Relaxed structures from a DFT study of these cases:
- rutile TiO2 with 1 Er for Ti and 1 F for O in 8 formula units; lowest arrangement found, stress-free
- anatase TiO2 with 1 Er for Ti and 1 F for O in 8 formula units; lowest arrangement found, stress-free
- α-PbO2-type TiO2 with 1 Er for Ti and 1 F for O in 8 formula units; lowest arrangement found, stress-free

They can include metastable forms, forms that only their symmetry keeps from distorting, and reference structures, such as a clean host or a free molecule. Many lattices were held, and may come from another functional. Learned potentials proposed many of the starting structures, and made any amorphous part.

A crystal, started in the rutile structure (ErTi7O15F), loosely relaxed in PBEsol with the lattice free:
{"group": "Imm2", "cell": {"a": 6.467, "b": 12.062, "c": 6.718}, "sites": [["Er", "2b", 0, 0.5, 0.5119], ["F", "2b", 0, 0.5, 0.1915], ["O", "2a", 0, 0, 0.1839], ["O", "2a", 0, 0, 0.8093], ["O", "2b", 0, 0.5, 0.8295], ["O", "4d", 0, 0.2505, 0.1919], ["O", "4d", 0, 0.2547, 0.803], ["O", "8e", 0.1952, 0.1205, 0.5017], ["O", "8e", 0.2059, 0.3568, 0.4943], ["Ti", "2a", 0, 0, 0.5289], ["Ti", "4d", 0, 0.1242, 0.0088], ["Ti", "4d", 0, 0.2451, 0.4765], ["Ti", "4d", 0, 0.3656, 0.9775]]}

A crystal, started in the rutile structure (ErTi7O15F), loosely relaxed in PBEsol with the lattice free:
{"group": "Imm2", "cell": {"a": 6.491, "b": 12.052, "c": 6.767}, "sites": [["Er", "2b", 0, 0.5, 0.0128], ["F", "2a", 0, 0, 0.6989], ["O", "2a", 0, 0, 0.3249], ["O", "2b", 0, 0.5, 0.3308], ["O", "2b", 0, 0.5, 0.6917], ["O", "4d", 0, 0.2516, 0.7014], ["O", "4d", 0, 0.2548, 0.319], ["O", "8e", 0.1937, 0.1199, 0.0112], ["O", "8e", 0.2039, 0.3561, 0.0083], ["Ti", "2a", 0, 0, 0.0477], ["Ti", "4d", 0, 0.1408, 0.4906], ["Ti", "4d", 0, 0.2455, 0.9801], ["Ti", "4d", 0, 0.3806, 0.5088]]}

A crystal, started in the rutile structure (ErTi7O15F), relaxed in PBEsol with the lattice free:
{"group": "Cm", "cell": {"a": 13.801, "b": 6.465, "c": 6.794, "beta": 119.36}, "sites": [["Er", "2a", 0.2509, 0, 0.2419], ["F", "2a", 0.4974, 0, 0.1934], ["O", "2a", 0.0009, 0.5, 0.8083], ["O", "2a", 0.0018, 0, 0.3077], ["O", "2a", 0.0052, 0, 0.6929], ["O", "2a", 0.2506, 0, 0.9252], ["O", "2a", 0.2511, 0.5, 0.07], ["O", "2a", 0.2519, 0, 0.5649], ["O", "2a", 0.252, 0.5, 0.4412], ["O", "4b", 0.1065, 0.2076, 0.1106], ["O", "4b", 0.1307, 0.3063, 0.628], ["O", "4b", 0.3719, 0.3051, 0.8705], ["O", "4b", 0.3954, 0.2038, 0.3969], ["Ti", "2a", 0.0061, 0.5, 0.54], ["Ti", "2a", 0.123, 0, 0.6377], ["Ti", "2a", 0.1316, 0.5, 0.1148], ["Ti", "2a", 0.2509, 0.5, 0.7154], ["Ti", "2a", 0.3645, 0, 0.8472], ["Ti", "2a", 0.3823, 0.5, 0.3826], ["Ti", "2a", 0.4961, 0.5, 0.0259]]}

A crystal, started in the rutile structure (ErTi7O15F), relaxed in r2SCAN+rVV10 with the lattice free:
{"group": "Cm", "cell": {"a": 13.82, "b": 6.462, "c": 6.74, "beta": 119.04}, "sites": [["Er", "2a", 0.2508, 0, 0.2432], ["F", "2a", 0.4976, 0, 0.1963], ["O", "2a", 0.0006, 0.5, 0.8077], ["O", "2a", 0.002, 0, 0.3071], ["O", "2a", 0.005, 0, 0.6957], ["O", "2a", 0.2502, 0, 0.9255], ["O", "2a", 0.251, 0.5, 0.0662], ["O", "2a", 0.2518, 0, 0.5661], ["O", "2a", 0.2521, 0.5, 0.442], ["O", "4b", 0.107, 0.2083, 0.1112], ["O", "4b", 0.1302, 0.3061, 0.6276], ["O", "4b", 0.3722, 0.3048, 0.8714], ["O", "4b", 0.3949, 0.2041, 0.3958], ["Ti", "2a", 0.0055, 0.5, 0.5363], ["Ti", "2a", 0.1231, 0, 0.6368], ["Ti", "2a", 0.1321, 0.5, 0.1151], ["Ti", "2a", 0.2507, 0.5, 0.7205], ["Ti", "2a", 0.3649, 0, 0.8485], ["Ti", "2a", 0.3829, 0.5, 0.3824], ["Ti", "2a", 0.4965, 0.5, 0.02]]}

A crystal, started in the rutile structure (ErTi7O15F), relaxed in LDA with the lattice free:
{"group": "Cm", "cell": {"a": 13.674, "b": 6.42, "c": 6.656, "beta": 118.98}, "sites": [["Er", "2a", 0.2509, 0, 0.2443], ["F", "2a", 0.4985, 0, 0.1981], ["O", "2a", 0.0005, 0.5, 0.809], ["O", "2a", 0.0025, 0, 0.3073], ["O", "2a", 0.004, 0, 0.6975], ["O", "2a", 0.2503, 0, 0.9263], ["O", "2a", 0.2506, 0, 0.5654], ["O", "2a", 0.2516, 0.5, 0.0635], ["O", "2a", 0.2519, 0.5, 0.4417], ["O", "4b", 0.1069, 0.2088, 0.1101], ["O", "4b", 0.1303, 0.3055, 0.6286], ["O", "4b", 0.372, 0.3041, 0.8713], ["O", "4b", 0.3951, 0.2042, 0.3957], ["Ti", "2a", 0.0058, 0.5, 0.5364], ["Ti", "2a", 0.1226, 0, 0.635], ["Ti", "2a", 0.1329, 0.5, 0.1184], ["Ti", "2a", 0.2506, 0.5, 0.7249], ["Ti", "2a", 0.3653, 0, 0.8497], ["Ti", "2a", 0.3824, 0.5, 0.3794], ["Ti", "2a", 0.4963, 0.5, 0.0132]]}

A crystal, started in the columbite structure (1 Er, 1 F, 15 O and 7 Ti atoms), loosely relaxed in PBEsol with the lattice free:
24
Lattice="0.0557 0.0045 4.9414 4.595 5.5115 0.0565 -4.6981 5.5966 -0.0465" pbc="T T T"
O -1.52 7.832 0.303
O -1.101 4.882 0.403
O -1.24 2.116 0.468
O 3.555 4.872 0.491
Er 0.004 6.689 1.222
Ti -0.046 0.975 1.308
Ti 2.318 3.74 1.368
Ti -2.325 3.819 1.354
O 1.251 2.107 2.131
O 1.056 4.845 2.125
O -3.591 4.949 2.14
O 1.423 7.822 2.288
O -1.273 8.975 2.844
O -1.199 3.537 2.93
F -1.209 6.228 3.016
O 3.595 6.171 2.97
Ti 0.065 4.567 3.808
Ti 2.411 7.36 3.794
Ti -2.564 7.51 3.81
Ti 0.003 10.05 3.819
O 1.124 6.163 4.38
O 1.212 3.41 4.614
O -3.628 6.206 4.557
O 1.186 8.931 4.746

A crystal, started in the columbite structure (1 Er, 1 F, 15 O and 7 Ti atoms), loosely relaxed in PBEsol with the lattice free:
24
Lattice="-0.0619 -0.0227 4.9528 4.608 5.4984 -0.0828 -4.693 5.5685 0.0316" pbc="T T T"
O 3.752 4.96 0.166
O -1.252 2.105 0.332
O -1.117 4.883 0.394
O -1.325 7.608 0.414
Ti 0.001 0.968 1.139
Ti -0.031 6.502 1.092
Ti -2.401 3.735 1.231
Er 2.318 3.91 1.306
O 1.207 7.616 2.006
O 1.216 2.036 2.086
O -3.596 4.862 2.058
O 0.718 5.026 2.2
O 3.44 6.043 2.639
O -1.351 3.345 2.872
F -1.274 6.191 2.911
O -1.228 8.845 3.038
Ti 2.301 7.227 3.563
Ti -0.139 4.486 3.738
Ti 0.004 10.045 3.656
Ti -2.521 7.468 3.777
O 1.128 3.365 4.415
O -3.628 6.222 4.544
O 1.202 8.875 4.484
O 0.978 6.135 4.573

A crystal, started in the columbite structure (1 Er, 1 F, 15 O and 7 Ti atoms), loosely relaxed in PBEsol with the lattice free:
24
Lattice="0.0349 -0.0039 4.9456 4.6729 5.55 0.0281 -4.6376 5.521 -0.0367" pbc="T T T"
O -1.173 2.173 0.21
O 3.672 4.942 0.396
O -1.135 7.609 0.421
O -1.127 4.935 0.527
Ti -2.41 3.779 1.108
Ti 0.071 1.086 1.226
Ti 2.49 3.799 1.288
Ti -0.025 6.483 1.371
O 1.194 4.944 1.901
O -3.576 4.92 2.021
O 1.285 7.63 2.014
O 1.266 2.165 2.21
O -1.37 3.277 2.644
O 3.663 6.201 2.838
O -0.982 6.241 2.907
O -1.156 8.973 2.887
Ti 2.477 7.451 3.551
Er 0.064 4.375 3.711
Ti 0.059 10.125 3.677
Ti -2.248 7.339 3.804
O -3.51 6.179 4.548
F 1.175 6.226 4.508
O 1.33 8.966 4.463
O 1.557 3.298 4.708

A crystal, started in the columbite structure (1 Er, 1 F, 15 O and 7 Ti atoms), loosely relaxed in PBEsol with the lattice free:
24
Lattice="0.0659 0.0162 4.966 4.6524 5.5447 0.0789 -4.6474 5.5404 -0.0427" pbc="T T T"
O -1.494 7.81 0.227
O -1.234 2.095 0.443
O -1.085 4.833 0.383
O 3.584 4.895 0.456
Ti 2.17 3.779 1.049
Er 0.022 6.681 1.206
Ti -0.045 0.987 1.322
Ti -2.262 3.752 1.316
O 1.27 2.131 2.063
O 1.072 4.838 2.074
O -3.568 4.89 2.113
O 1.472 7.793 2.283
F -1.189 8.96 2.782
O -1.184 3.483 2.897
O -1.114 6.211 3.03
O 3.672 6.188 2.984
Ti -0.018 4.664 3.69
Ti -2.395 7.331 3.691
Ti 2.423 7.365 3.809
Ti 0.194 10.181 3.88
O 1.229 6.148 4.421
O 1.234 3.471 4.495
O -3.555 6.139 4.559
O 1.283 8.932 4.742

A crystal, started in the columbite structure (1 Er, 1 F, 15 O and 7 Ti atoms), loosely relaxed in PBEsol with the lattice free:
24
Lattice="-0.0491 0.0153 4.9608 4.6135 5.5322 -0.0282 -4.6577 5.5687 0.0625" pbc="T T T"
O -1.111 4.942 0.312
F -1.26 2.138 0.412
O 3.491 4.858 0.428
O -1.188 7.732 0.598
Ti 2.254 3.717 1.234
Ti -0.007 6.503 1.185
Ti 0.026 0.851 1.349
Ti -2.375 3.927 1.302
O 1.134 2.159 1.911
O 1.274 7.714 2.031
O 1.083 4.866 2.057
O -3.577 4.993 2.267
O -0.919 6.085 2.739
O -1.314 3.447 2.85
O 3.498 6.216 2.921
O -1.301 9.068 2.924
Ti 0.006 4.59 3.644
Ti 2.201 7.367 3.581
Er -2.362 7.244 3.77
Ti -0.156 10.096 3.912
O 1.019 6.251 4.495
O 1.183 3.506 4.556
O 1.22 8.986 4.621
O -3.828 6.094 4.782

A crystal, started in the columbite structure (1 Er, 1 F, 15 O and 7 Ti atoms), relaxed in PBEsol with the lattice free:
24
Lattice="-0.0515 0.0086 4.9517 4.6582 5.5468 -0.038 -4.617 5.5128 0.0573" pbc="T T T"
F 3.73 5.01 0.155
O -1.26 2.083 0.361
O -1.074 4.849 0.434
O -1.239 7.586 0.433
Ti 0.099 1.043 1.208
Ti -2.242 3.645 1.192
Er 2.302 3.884 1.243
Ti -0.018 6.5 1.326
O -3.591 4.843 1.982
O 1.226 2.1 2.063
O 1.259 7.648 2.08
O 0.846 5.018 2.22
O 3.548 6.128 2.695
O -1.317 3.378 2.85
O -1.15 6.224 2.91
O -1.141 8.913 3.071
Ti 0.171 10.062 3.535
Ti -0.117 4.536 3.733
Ti 2.274 7.227 3.667
Ti -2.315 7.326 3.819
O 1.131 3.376 4.385
O 1.296 8.919 4.492
O -3.59 6.17 4.564
O 1.091 6.144 4.656

A crystal, started in the columbite structure (1 Er, 1 F, 15 O and 7 Ti atoms), loosely relaxed in r2SCAN+rVV10 with the lattice free:
24
Lattice="-0.0558 0.0057 4.9567 4.6507 5.5331 -0.0454 -4.6245 5.5117 0.0579" pbc="T T T"
F 3.728 5.003 0.137
O -1.261 2.082 0.357
O -1.084 4.847 0.436
O -1.244 7.589 0.431
Ti 0.103 1.044 1.199
Ti -2.251 3.639 1.196
Er 2.297 3.904 1.241
Ti -0.04 6.489 1.322
O -3.598 4.841 1.984
O 1.218 2.104 2.061
O 1.24 7.637 2.08
O 0.838 5.015 2.232
O 3.528 6.101 2.677
O -1.325 3.362 2.854
O -1.169 6.209 2.912
O -1.156 8.899 3.066
Ti 0.164 10.043 3.534
Ti -0.124 4.524 3.738
Ti 2.264 7.201 3.658
Ti -2.32 7.328 3.815
O 1.118 3.364 4.397
O 1.274 8.894 4.495
O -3.596 6.163 4.562
O 1.084 6.118 4.667

A crystal, started in the columbite structure (1 Er, 1 F, 15 O and 7 Ti atoms), loosely relaxed in LDA with the lattice free:
24
Lattice="-0.0628 -0.0027 4.9115 4.6079 5.4477 -0.0614 -4.6057 5.4465 0.055" pbc="T T T"
F 3.69 4.931 0.093
O -1.262 2.052 0.342
O -1.085 4.789 0.439
O -1.261 7.501 0.429
Ti 0.1 1.03 1.176
Ti -2.253 3.573 1.19
Er 2.286 3.87 1.235
Ti -0.079 6.388 1.303
O -3.588 4.783 1.943
O 1.213 2.081 2.042
O 1.217 7.535 2.036
O 0.821 4.948 2.222
O 3.484 5.989 2.607
O -1.326 3.302 2.83
O -1.18 6.114 2.884
O -1.172 8.762 3.035
Ti 0.153 9.906 3.477
Ti 2.223 7.08 3.597
Ti -0.137 4.463 3.717
Ti -2.325 7.243 3.77
O 1.1 3.305 4.367
O 1.252 8.755 4.422
O -3.6 6.072 4.506
O 1.047 6.022 4.625
